Relaxed crystal structures

GdTaO4 (C2/c), relaxed in r2SCAN:
{"group": "I2/a", "cell": {"a": 5.401, "b": 11.092, "c": 5.087, "beta": 95.54}, "sites": [["Gd", "4e", 0.25, 0.6183, 0], ["Ta", "4e", 0.25, 0.1494, 0], ["O", "8f", 0.0954, 0.4583, 0.256], ["O", "8f", 0.9894, 0.7185, 0.2819]]}

Gd4Th3O12 (P-1), relaxed in r2SCAN:
{"group": "P-1", "cell": {"a": 6.781, "b": 6.748, "c": 6.783, "alpha": 99.96, "beta": 99.58, "gamma": 99.72}, "sites": [["Th", "1a", 0, 0, 0], ["Th", "2i", 0.1433, 0.307, 0.6063], ["Gd", "2i", 0.5987, 0.1375, 0.3037], ["Gd", "2i", 0.3117, 0.6085, 0.1394], ["O", "2i", 0.321, 0.9327, 0.0774], ["O", "2i", 0.079, 0.3236, 0.934], ["O", "2i", 0.9255, 0.0671, 0.324], ["O", "2i", 0.4165, 0.5674, 0.8192], ["O", "2i", 0.8266, 0.4224, 0.5731], ["O", "2i", 0.5699, 0.8207, 0.4226]]}

Gd2Th3O9 (P-3m1), relaxed in r2SCAN:
{"group": "P-3m1", "cell": {"a": 3.892, "c": 15.473}, "sites": [["Gd", "2d", "1/3", "2/3", 0.0891], ["Th", "2d", "1/3", "2/3", 0.7127], ["Th", "1b", 0, 0, 0.5], ["O", "1a", 0, 0, 0], ["O", "2d", "1/3", "2/3", 0.8729], ["O", "2d", "1/3", "2/3", 0.2353], ["O", "2c", 0, 0, 0.3411], ["O", "2d", "1/3", "2/3", 0.5538]]}

Gd2Th5O13 (P1), relaxed in r2SCAN:
{"group": "P1", "cell": {"a": 6.806, "b": 6.838, "c": 6.838, "alpha": 99.81, "beta": 99.55, "gamma": 99.46}, "sites": [["Gd", "1a", 0.985, 0.985, 0.985], ["Gd", "1a", 0.8647, 0.7121, 0.4426], ["Th", "1a", 0.4347, 0.8663, 0.7151], ["Th", "1a", 0.7176, 0.4415, 0.8729], ["Th", "1a", 0.1454, 0.2906, 0.6079], ["Th", "1a", 0.6115, 0.1493, 0.2939], ["Th", "1a", 0.2903, 0.6101, 0.1527], ["O", "1a", 0.7461, 0.7492, 0.7546], ["O", "1a", 0.3976, 0.5601, 0.8418], ["O", "1a", 0.8376, 0.4008, 0.5636], ["O", "1a", 0.5611, 0.8409, 0.4006], ["O", "1a", 0.1103, 0.9571, 0.6773], ["O", "1a", 0.6775, 0.1133, 0.9564], ["O", "1a", 0.956, 0.682, 0.1173], ["O", "1a", 0.584, 0.4535, 0.1951], ["O", "1a", 0.201, 0.5878, 0.4612], ["O", "1a", 0.4583, 0.1957, 0.593], ["O", "1a", 0.9359, 0.0798, 0.3182], ["O", "1a", 0.3236, 0.9299, 0.0637], ["O", "1a", 0.0612, 0.3251, 0.9313]]}

Gd2Th4O11 (Cm), relaxed in r2SCAN:
{"group": "Cm", "cell": {"a": 6.823, "b": 11.778, "c": 6.808, "beta": 109.45}, "sites": [["Gd", "2a", 0.991, 0, 0.974], ["Gd", "2a", 0.5271, 0, 0.5083], ["Th", "4b", 0.9878, 0.1798, 0.5038], ["Th", "4b", -0.0028, 0.3382, 0.0046], ["O", "4b", 0.1228, 0.3351, 0.3754], ["O", "2a", 0.6219, 0, 0.8749], ["O", "4b", 0.6233, 0.3189, 0.8736], ["O", "2a", 0.8954, 0, 0.6144], ["O", "2a", 0.3536, 0, 0.1329], ["O", "4b", 0.3504, 0.153, 0.6036], ["O", "4b", 0.893, 0.154, 0.1453]]}

CaGd2O4 (Cmcm), relaxed in r2SCAN:
{"group": "Cmcm", "cell": {"a": 3.344, "b": 11.168, "c": 11.01}, "sites": [["Ca", "4c", 0, 0.3875, 0.25], ["Gd", "8f", 0, 0.132, 0.0753], ["O", "4c", 0, 0.029, 0.25], ["O", "8f", 0, 0.232, 0.6144], ["O", "4b", 0, 0.5, 0]]}
